Relaxed structures: Fm-3m ScAs(100) on Cmcm NbB(010)

9 cells of ScAs(100) on 13 of NbB(010), with [01-1] along [203]; the film is strained by +2.3% and −1.7% in the plane and +0.1% along its normal. The learned potential PET-MAD placed the film on the substrate, for up to three pairs of terminations. DFT then relaxed up to 6 Å on each side of the interface, with the rest of the substrate held and the rest of the film rigid, and the same atoms of each slab alone.

The interface (45 As, 78 B, 78 Nb and 45 Sc atoms), relaxed in r2SCAN+rVV10:
246
Lattice="-9.4926 -6.5845 0 6.3284 -9.8767 0 0 0 38.4" pbc="T T F"
Nb -2.376 -13.17 6.91
Nb 0.788 -13.17 6.91
Nb -5.54 -9.878 6.91
Nb -2.376 -9.878 6.91
Nb 0.788 -9.878 6.91
Nb 3.952 -9.878 6.91
Nb -8.705 -6.585 6.91
Nb -5.54 -6.585 6.91
Nb -2.376 -6.585 6.91
Nb 0.788 -6.585 6.91
Nb 3.952 -6.585 6.91
Nb -2.376 -3.293 6.91
Nb 0.788 -3.293 6.91
B -3.958 -14.82 7.647
B -3.958 -11.527 7.647
B -0.794 -11.527 7.647
B 2.371 -11.527 7.647
B -7.122 -8.235 7.647
B -3.958 -8.235 7.647
B -0.794 -8.235 7.647
B 2.37 -8.235 7.647
B -7.122 -4.943 7.647
B -3.958 -4.943 7.647
B -0.794 -4.943 7.647
B 2.371 -4.943 7.647
B -0.794 -1.651 7.647
B -2.375 -14.816 8.632
B -5.539 -11.524 8.632
B -2.375 -11.524 8.632
B 0.789 -11.524 8.632
B -5.539 -8.232 8.632
B -2.375 -8.232 8.632
B 0.789 -8.232 8.632
B 3.954 -8.232 8.632
B -5.539 -4.94 8.632
B -2.375 -4.94 8.632
B 0.789 -4.94 8.632
B -2.375 -1.647 8.632
B 0.789 -1.647 8.632
Nb -3.954 -13.171 9.391
Nb -0.79 -13.171 9.391
Nb -7.119 -9.879 9.391
Nb -3.954 -9.879 9.391
Nb -0.79 -9.879 9.391
Nb 2.374 -9.879 9.391
Nb 5.538 -9.879 9.391
Nb -7.119 -6.587 9.391
Nb -3.954 -6.587 9.391
Nb -0.79 -6.587 9.391
Nb 2.374 -6.587 9.391
Nb -3.954 -3.295 9.391
Nb -0.79 -3.294 9.391
Nb -2.373 -14.814 11.208
Nb -5.537 -11.522 11.208
Nb -2.373 -11.522 11.208
Nb 0.791 -11.522 11.208
Nb -5.537 -8.23 11.208
Nb -2.373 -8.23 11.208
Nb 0.791 -8.23 11.208
Nb 3.955 -8.23 11.208
Nb -5.537 -4.938 11.208
Nb -2.373 -4.937 11.208
Nb 0.791 -4.937 11.208
Nb -2.373 -1.645 11.208
Nb 0.791 -1.645 11.208
B -3.955 -13.169 11.963
B -0.791 -13.169 11.963
B -7.119 -9.877 11.963
B -3.955 -9.877 11.963
B -0.791 -9.877 11.963
B 2.373 -9.877 11.963
B 5.537 -9.877 11.963
B -7.12 -6.585 11.963
B -3.955 -6.584 11.963
B -0.791 -6.584 11.963
B 2.373 -6.584 11.963
B -3.955 -3.292 11.963
B -0.791 -3.292 11.963
B -2.373 -13.169 12.988
B 0.791 -13.169 12.988
B -5.537 -9.877 12.988
B -2.373 -9.877 12.988
B 0.791 -9.877 12.988
B 3.955 -9.877 12.988
B -8.702 -6.584 12.988
B -5.537 -6.584 12.988
B -2.373 -6.584 12.988
B 0.791 -6.584 12.988
B 3.955 -6.584 12.988
B -2.373 -3.292 12.988
B 0.791 -3.292 12.988
Nb -3.947 -14.81 13.742
Nb -0.789 -14.808 13.733
Nb -3.963 -11.527 13.742
Nb -0.792 -11.518 13.738
Nb 2.381 -11.52 13.728
Nb -7.119 -8.23 13.731
Nb -3.964 -8.232 13.729
Nb -0.799 -8.233 13.729
Nb 2.375 -8.234 13.738
Nb -3.955 -4.932 13.726
Nb -0.79 -4.944 13.726
Nb 2.372 -4.945 13.733
Nb -0.781 -1.644 13.729
Nb -2.378 -13.146 15.614
Nb 0.797 -13.119 15.578
Nb -5.561 -9.887 15.604
Nb -2.407 -9.892 15.581
Nb 0.791 -9.876 15.591
Nb 3.99 -9.86 15.58
Nb -8.677 -6.573 15.604
Nb -5.552 -6.576 15.568
Nb -2.401 -6.57 15.571
Nb 0.786 -6.633 15.578
Nb 3.961 -6.606 15.614
Nb -2.345 -3.306 15.57
Nb 0.806 -3.299 15.568
B 2.407 -11.494 16.341
B -0.825 -8.258 16.34
B -0.788 -4.977 16.332
B -3.958 -4.898 16.331
B -3.925 -14.82 16.423
B -0.783 -14.76 16.367
B -3.984 -11.517 16.423
B -0.801 -11.485 16.376
B 2.384 -8.267 16.376
B -7.119 -8.23 16.384
B -3.993 -8.217 16.352
B 2.365 -4.993 16.367
B -0.753 -1.658 16.352
B -2.431 -8.232 17.218
B 0.782 -4.994 17.212
B -5.528 -4.881 17.212
B -2.314 -1.643 17.218
B -2.341 -14.755 17.345
B -5.569 -11.581 17.345
B -2.421 -11.509 17.342
B 0.841 -11.463 17.315
B 0.742 -8.289 17.315
B -5.581 -8.191 17.308
B 4.004 -8.243 17.342
B -2.373 -4.938 17.313
B 0.835 -1.684 17.307
Nb -7.106 -9.952 18.144
Nb -0.88 -6.647 18.116
Nb -7.132 -6.508 18.144
Nb -4.01 -6.504 18.111
Nb -0.735 -3.37 18.111
Nb -3.865 -3.228 18.115
Nb -3.954 -13.168 18.206
Nb -0.691 -13.054 18.165
Nb 5.683 -9.962 18.18
Nb -0.885 -9.882 18.156
Nb 2.469 -9.87 18.157
Nb -4.1 -9.789 18.181
Nb 2.274 -6.699 18.166
As -2.714 -7.95 19.921
As 0.512 -5.255 19.91
As -5.255 -4.616 19.913
As -2.034 -1.92 19.917
Sc -2.371 -4.936 20.214
As -0.809 -11.204 20.474
As -5.884 -9.869 20.484
As 2.392 -8.543 20.474
As -8.354 -6.587 20.484
Sc 1.706 -11.461 20.634
Sc -0.124 -8.292 20.634
Sc -5.541 -7.304 20.616
Sc 0.797 -2.567 20.616
Sc -1.469 -13.906 20.809
As -3.954 -13.165 20.765
Sc -3.28 -10.596 20.82
Sc 4.864 -9.149 20.818
Sc 3.054 -5.842 20.807
As -2.372 -4.934 23.058
As 1.861 -11.538 23.28
Sc -0.769 -11.004 23.341
Sc -6.045 -9.848 23.345
Sc 2.353 -8.741 23.341
As -0.277 -8.206 23.279
As -5.519 -7.116 23.274
Sc -8.193 -6.605 23.345
As 0.774 -2.752 23.274
As -1.291 -13.748 23.387
Sc -3.954 -13.165 23.413
As -3.399 -10.395 23.392
As 4.983 -9.35 23.391
Sc -2.885 -7.663 23.352
As 2.875 -5.997 23.387
Sc 0.249 -5.458 23.355
Sc -4.993 -4.409 23.355
Sc -1.859 -2.205 23.354
Sc -1.317 -13.713 26.049
As -3.954 -13.165 26.049
Sc 1.847 -11.518 26.049
As -0.79 -10.97 26.049
Sc -3.427 -10.421 26.049
As -6.064 -9.872 26.049
Sc 5.011 -9.324 26.049
As 2.374 -8.775 26.049
Sc -0.263 -8.226 26.049
As -2.899 -7.678 26.049
Sc -5.536 -7.129 26.049
As -8.173 -6.58 26.049
Sc 2.902 -6.031 26.049
As 0.265 -5.483 26.049
Sc -2.372 -4.934 26.049
As -5.009 -4.385 26.049
Sc 0.792 -2.739 26.049
As -1.845 -2.191 26.049
As -1.318 -13.712 28.763
Sc -3.954 -13.161 28.786
As 1.846 -11.518 28.763
Sc -0.79 -10.966 28.786
As -3.428 -10.42 28.763
Sc -6.063 -9.869 28.786
As 5.01 -9.323 28.763
Sc 2.374 -8.772 28.786
As -0.264 -8.225 28.763
Sc -2.899 -7.674 28.786
As -5.537 -7.128 28.763
Sc -8.173 -6.577 28.786
As 2.901 -6.031 28.763
Sc 0.265 -5.479 28.786
As -2.373 -4.933 28.763
Sc -5.009 -4.382 28.786
As 0.791 -2.738 28.763
Sc -1.844 -2.187 28.786
Sc -1.318 -13.706 31.398
Sc 1.846 -11.512 31.398
Sc -3.428 -10.414 31.398
Sc 5.01 -9.317 31.398
Sc -0.264 -8.22 31.398
Sc -5.537 -7.122 31.398
Sc 2.901 -6.025 31.398
Sc -2.373 -4.927 31.398
Sc 0.791 -2.732 31.398
As -3.953 -13.161 31.58
As -0.789 -10.966 31.58
As -6.062 -9.868 31.58
As 2.375 -8.771 31.58
As -2.898 -7.674 31.58
As -8.172 -6.576 31.58
As 0.266 -5.479 31.58
As -5.008 -4.381 31.58
As -1.844 -2.187 31.58

The strained slab of Fm-3m ScAs(100) alone (45 As and 45 Sc atoms), relaxed in r2SCAN+rVV10:
90
Lattice="-9.4926 -6.5845 0 6.3284 -9.8767 0 0 0 25.6" pbc="T T F"
As -3.952 -13.157 7.27
As -0.788 -10.964 7.269
As -6.061 -9.864 7.269
As 2.377 -8.768 7.269
As -2.897 -7.671 7.27
As -8.17 -6.571 7.27
As 0.267 -5.475 7.269
As -5.006 -4.378 7.27
As -1.842 -2.183 7.269
Sc -1.316 -13.706 7.451
Sc 1.847 -11.508 7.452
Sc -3.427 -10.41 7.452
Sc 5.011 -9.312 7.451
Sc -0.262 -8.216 7.45
Sc -5.535 -7.118 7.451
Sc 2.901 -6.021 7.452
Sc -2.372 -4.924 7.452
Sc 0.793 -2.728 7.451
As -1.317 -13.708 10.087
Sc -3.954 -13.159 10.06
As 1.848 -11.513 10.087
Sc -0.789 -10.965 10.061
As -3.426 -10.416 10.086
Sc -6.063 -9.867 10.061
As 5.011 -9.318 10.087
Sc 2.375 -8.77 10.062
As -0.262 -8.221 10.087
Sc -2.898 -7.673 10.061
As -5.535 -7.124 10.087
Sc -8.172 -6.573 10.061
As 2.902 -6.026 10.087
Sc 0.265 -5.478 10.061
As -2.371 -4.929 10.087
Sc -5.007 -4.379 10.062
As 0.793 -2.734 10.087
Sc -1.843 -2.184 10.061
Sc -1.315 -13.709 12.8
As -3.952 -13.16 12.8
Sc 1.849 -11.514 12.8
As -0.788 -10.966 12.8
Sc -3.425 -10.417 12.8
As -6.062 -9.868 12.8
Sc 5.013 -9.319 12.8
As 2.376 -8.771 12.8
Sc -0.261 -8.222 12.8
As -2.897 -7.673 12.8
Sc -5.534 -7.125 12.8
As -8.171 -6.576 12.8
Sc 2.904 -6.027 12.8
As 0.267 -5.479 12.8
Sc -2.37 -4.93 12.8
As -5.007 -4.381 12.8
Sc 0.794 -2.735 12.8
As -1.843 -2.186 12.8
As -1.316 -13.708 15.514
Sc -3.952 -13.157 15.537
As 1.848 -11.513 15.514
Sc -0.788 -10.962 15.537
As -3.426 -10.416 15.514
Sc -6.061 -9.865 15.537
As 5.012 -9.319 15.514
Sc 2.377 -8.768 15.537
As -0.262 -8.221 15.514
Sc -2.897 -7.67 15.537
As -5.535 -7.124 15.514
Sc -8.171 -6.573 15.537
As 2.903 -6.026 15.514
Sc 0.267 -5.475 15.537
As -2.371 -4.929 15.514
Sc -5.007 -4.378 15.537
As 0.793 -2.734 15.514
Sc -1.843 -2.183 15.537
Sc -1.316 -13.702 18.15
Sc 1.848 -11.507 18.15
Sc -3.426 -10.41 18.15
Sc 5.012 -9.313 18.15
Sc -0.262 -8.215 18.15
Sc -5.535 -7.118 18.15
Sc 2.903 -6.02 18.15
Sc -2.371 -4.923 18.15
Sc 0.793 -2.728 18.15
As -3.951 -13.156 18.331
As -0.787 -10.962 18.331
As -6.061 -9.864 18.331
As 2.377 -8.767 18.331
As -2.896 -7.669 18.331
As -8.17 -6.572 18.331
As 0.268 -5.475 18.331
As -5.006 -4.377 18.331
As -1.842 -2.182 18.331
